Relaxed point defects in AlC3Si3N (P3m1)

Each is one defect in a periodic cell, named by the atoms that it adds and removes. Nearby atoms may have rearranged, and its site needn't be the most stable one. Unless it was free, the lattice is the bulk crystal's, which may come from another functional.

Mg in place of one Al atom (Al11C36MgN12Si36, charge +1), loosely relaxed in r2SCAN:
96
Lattice="0 0 10.0741 9.2478 5.3392 0 0 10.6785 0" pbc="T T T"
Al 5.999 5.192 0.042
Al 3.25 10.531 0.043
Mg 0.003 10.37 0.184
C 1.529 2.673 1.912
C 4.618 2.674 1.925
C 3.087 5.336 1.913
C 6.183 5.347 1.942
C 1.544 8.017 1.91
C 4.627 8.012 1.926
C 7.717 8.012 1.91
C 3.063 10.687 1.943
C 6.158 10.675 1.914
C 9.247 10.7 1.911
C 7.701 13.355 1.911
C 9.247 16.01 2.153
Si 3.067 1.796 2.521
Si 4.613 4.447 2.536
Si 1.533 4.46 2.51
Si 3.081 7.117 2.515
Si 6.177 7.135 2.521
Si 9.246 7.118 2.546
Si 4.631 9.786 2.537
Si 7.711 9.799 2.51
Si 6.162 12.458 2.516
Si 9.246 12.473 2.519
Si 1.538 9.777 2.571
Si 7.706 15.116 2.57
C 3.075 1.788 4.44
C 1.54 4.468 4.423
C -0.001 7.139 4.432
C 3.088 7.114 4.431
C 6.171 7.127 4.44
C 9.246 7.14 4.448
C 7.705 9.806 4.422
C 6.157 12.454 4.431
C 7.674 4.43 4.456
C 4.633 4.457 4.458
C 1.572 9.77 4.457
C 4.613 9.795 4.458
Si 1.532 2.694 5.016
Si 3.083 5.343 5.032
Si 1.554 8.003 5.037
Si 4.621 8.007 5.036
Si 7.714 8.033 5.017
Si -0.001 10.658 4.956
Si 6.164 10.682 5.033
Si 9.247 10.701 5.017
Si 4.626 13.346 5.036
Si 7.693 13.341 5.037
Si 6.181 5.351 5.054
Si 3.067 10.69 5.054
C 9.246 15.959 6.83
C 1.528 2.704 6.911
C 1.557 7.998 6.938
C 7.717 8.043 6.912
C 9.247 10.713 6.926
C 7.687 13.337 6.937
C 4.623 2.669 6.958
C 3.096 5.33 6.953
C 6.208 5.365 7.019
C 4.621 8.008 6.958
C 3.037 10.704 7.017
C 6.149 10.669 6.955
Si 1.418 0.926 7.455
Si 3.072 3.546 7.536
Si 0 3.616 7.527
Si 1.553 6.229 7.537
Si 4.635 6.227 7.549
Si 7.83 6.265 7.457
Si 3.074 8.896 7.544
Si 6.174 8.884 7.536
Si 4.612 11.566 7.55
Si 7.694 11.568 7.537
Si 6.173 14.236 7.544
Si 9.247 14.195 7.523
N 0.854 1.116 9.163
N 8.395 6.456 9.163
N 3.052 3.502 9.326
N 0.001 3.715 9.304
N 1.577 6.21 9.317
N 4.637 6.197 9.341
N -0.001 8.688 9.262
N 6.196 8.84 9.327
N 3.099 8.865 9.335
N 4.609 11.535 9.342
N 7.671 11.547 9.318
N 6.15 14.202 9.335
Al 1.435 2.742 10.024
Al 3.058 5.298 10.023
Al 0.001 5.415 10.021
Al 1.551 7.956 10.01
Al 4.663 7.965 10.039
Al 7.815 8.081 10.023
Al 6.19 10.636 10.024
Al 4.585 13.305 10.038
Al 7.696 13.295 10.011

Mg in place of one Al atom (Al22C69MgN23Si69, charge -1), relaxed in r2SCAN:
184
Lattice="1.5413 8.0088 10.0741 10.7891 8.0088 0 -9.2478 10.6785 0" pbc="T T T"
C 1.54 2.667 1.918
C 0 5.339 1.914
C 3.083 5.338 1.918
C -4.622 8.009 1.915
C -1.541 8.009 1.921
C 1.542 8.009 1.922
C 4.623 8.009 1.918
C 7.707 8.006 1.92
C -6.167 10.677 1.92
C -3.083 10.678 1.92
C 3.084 10.678 1.923
C 6.167 10.678 1.919
C 9.248 10.676 1.921
C -4.624 13.348 1.916
C -1.541 13.349 1.921
C 1.542 13.348 1.921
C 4.625 13.348 1.916
C 7.707 13.347 1.917
C -3.084 16.018 1.917
C 0 16.016 1.92
C 3.084 16.018 1.92
C 1.541 18.684 1.918
C 0.001 10.678 2.033
Si 1.54 4.45 2.512
Si -1.54 4.45 2.512
Si -3.078 7.122 2.513
Si 0 7.122 2.513
Si 3.079 7.12 2.514
Si 6.161 7.117 2.514
Si -4.619 9.79 2.514
Si -1.531 9.795 2.526
Si 1.532 9.795 2.527
Si 4.621 9.79 2.515
Si 7.705 9.787 2.517
Si 10.789 9.784 2.519
Si 0 12.447 2.527
Si -6.163 12.458 2.515
Si -3.079 12.456 2.514
Si 3.08 12.457 2.515
Si 6.166 12.458 2.514
Si -4.625 15.126 2.514
Si -1.543 15.123 2.515
Si 1.543 15.122 2.517
Si 4.628 15.127 2.513
Si 0.001 17.794 2.519
Si 3.082 17.796 2.521
C 1.54 4.451 4.431
C 0 7.122 4.439
C 3.083 7.118 4.437
C -4.624 9.787 4.434
C 4.625 9.789 4.438
C 7.707 9.788 4.436
C -6.165 12.458 4.434
C -3.082 12.456 4.439
C 3.081 12.457 4.44
C 6.165 12.457 4.436
C 9.249 12.46 4.432
C -4.624 15.126 4.436
C -1.544 15.128 4.434
C 1.541 15.128 4.437
C 4.625 15.126 4.432
C 7.706 15.127 4.436
C -3.085 17.797 4.433
C 0 17.798 4.438
C 3.081 17.798 4.439
C 1.542 20.465 4.438
C -1.552 9.782 4.455
C 1.553 9.782 4.456
C 0 12.471 4.455
Si 0 5.342 5.03
Si -1.544 8.01 5.036
Si 1.543 8.01 5.037
Si 4.623 8.009 5.03
Si -3.084 10.675 5.036
Si 0 10.679 5.023
Si 3.083 10.677 5.039
Si 6.166 10.677 5.032
Si 9.249 10.681 5.031
Si -4.623 13.345 5.032
Si -1.541 13.349 5.037
Si 4.622 13.347 5.03
Si 7.706 13.349 5.029
Si 1.539 13.351 5.04
Si -6.166 16.018 5.029
Si -3.083 16.017 5.03
Si -0.003 16.015 5.031
Si 3.084 16.016 5.031
Si 6.165 16.017 5.029
Si -1.544 18.685 5.031
Si 4.626 18.685 5.031
Si 3.083 21.359 5.03
Si 1.541 18.686 5.052
C 4.63 13.345 6.948
C 10.79 13.35 6.949
C 7.709 13.352 6.946
C -6.167 16.022 6.946
C -3.086 16.017 6.948
C -0.007 16.012 6.937
C 3.09 16.012 6.937
C 6.168 16.018 6.947
C -4.629 18.687 6.947
C -1.55 18.685 6.936
C 4.632 18.685 6.937
C -0.001 21.366 6.936
C 3.084 21.366 6.936
C 1.541 8.007 6.956
C -3.081 10.676 6.953
C 0.001 10.678 6.953
C 3.086 10.679 6.957
C 6.168 10.678 6.95
C -4.627 13.347 6.951
C -1.548 13.347 6.954
C 1.543 13.35 6.958
C 9.249 16.016 6.955
C 1.541 18.688 6.972
Si 0 8.899 7.55
Si -1.542 11.567 7.549
Si 1.542 11.57 7.549
Si 7.709 11.572 7.548
Si -3.086 14.238 7.549
Si -0.005 14.238 7.55
Si 6.167 14.24 7.546
Si -4.625 16.908 7.547
Si -1.539 16.909 7.543
Si 4.621 16.91 7.544
Si 7.706 16.907 7.55
Si -3.085 19.574 7.548
Si 1.542 22.244 7.544
Si 4.622 22.25 7.548
Si 3.082 8.899 7.55
Si 4.628 11.568 7.55
Si 3.088 14.238 7.55
Si 9.25 14.238 7.55
Si -7.707 16.907 7.55
Si 1.541 16.887 7.557
Si -0.018 19.587 7.556
Si 3.1 19.587 7.557
Si 6.167 19.574 7.551
N 3.076 8.899 9.333
N -1.538 11.563 9.332
N 1.543 11.567 9.332
N 4.629 11.565 9.332
N -3.086 14.24 9.331
N -0.014 14.221 9.33
N 3.099 14.221 9.33
N 6.166 14.244 9.329
N 9.251 14.239 9.333
N 1.541 16.782 9.292
N -4.624 16.913 9.329
N -1.542 16.908 9.325
N 4.624 16.91 9.326
N 7.707 16.905 9.333
N 10.788 16.909 9.333
N -3.104 19.576 9.328
N -0.11 19.642 9.291
N 3.192 19.641 9.292
N 6.186 19.576 9.331
N 1.542 22.248 9.325
N -1.549 22.269 9.328
N 4.632 22.268 9.328
N 3.082 24.917 9.333
Al 1.538 8.008 10.025
Al 0.002 10.68 10.026
Al 3.085 10.68 10.023
Al -1.547 13.345 10.022
Al 4.631 13.344 10.024
Al 1.542 13.354 10.017
Al 7.705 13.355 10.024
Al -3.078 16.022 10.02
Al 0.008 16.012 10.019
Al 3.074 16.012 10.019
Al 6.157 16.024 10.023
Al 9.248 16.017 10.025
Al -4.629 18.689 10.026
Al -1.542 18.698 10.018
Mg 1.541 18.688 10.01
Al 4.624 18.7 10.021
Al 7.711 18.686 10.025
Al -3.075 21.354 10.02
Al -0.01 21.353 10.019
Al 3.093 21.353 10.019
Al 6.16 21.356 10.02
Al 1.542 24.018 10.026
Al 4.627 24.032 10.026
